Relaxed point defects in NbC (Fm-3m)

Each is one defect in a periodic cell, named by the atoms that it adds and removes. Nearby atoms may have rearranged, and its site needn't be the most stable one. Unless it was free, the lattice is the bulk crystal's, which may come from another functional.

Se in place of one C atom (C26Nb27Se), relaxed in r2SCAN:
54
Lattice="6.7226 0 -6.7226 -6.7226 -6.7226 0 0 6.7226 -6.7226" pbc="T T T"
Nb 0.008 0.008 -13.437
Nb 4.474 4.474 -13.437
C 0 0 -11.204
Se 2.241 2.241 -11.204
C 4.482 4.482 -11.204
Nb 6.712 4.492 -11.204
Nb 4.492 6.712 -11.204
C -0.005 -2.236 -8.958
Nb 2.241 -2.231 -8.953
C -2.236 -0.005 -8.958
Nb 0.008 0.008 -8.971
C 2.241 0 -8.963
Nb 4.474 0.008 -8.971
Nb -2.231 2.241 -8.953
C 0 2.241 -8.963
C 4.482 2.241 -8.963
Nb 6.712 2.241 -8.953
Nb 0.008 4.474 -8.971
C 2.241 4.482 -8.963
Nb 4.474 4.474 -8.971
Nb 2.241 6.712 -8.953
Nb 2.241 2.241 -8.722
C 0 -4.482 -6.723
C -2.236 -2.236 -6.728
Nb 0.008 -2.249 -6.715
C 2.241 -2.241 -6.723
C -4.482 0 -6.723
Nb -2.249 0.008 -6.715
C -0.005 -0.005 -6.728
Nb 2.241 -0.01 -6.733
C 4.487 -0.005 -6.728
C -2.241 2.241 -6.723
Nb -0.01 2.241 -6.733
C 2.241 2.241 -6.66
Nb 4.492 2.241 -6.733
C -0.005 4.487 -6.728
Nb 2.241 4.492 -6.733
C -2.304 -4.482 -4.482
Nb -0.242 -4.482 -4.482
C -4.482 -2.304 -4.482
Nb -2.231 -2.231 -4.482
C 0 -2.241 -4.482
Nb 2.241 -1.999 -4.482
Nb -4.482 -0.242 -4.482
C -2.241 0 -4.482
Nb -0.01 -0.01 -4.482
C 2.241 0.063 -4.482
Nb -1.999 2.241 -4.482
C 0.063 2.241 -4.482
Nb 2.241 2.241 -4.482
C -4.482 -4.482 -2.304
C -2.236 -2.236 -2.236
C -0.005 -0.005 -2.236
Nb -4.482 -4.482 -0.242
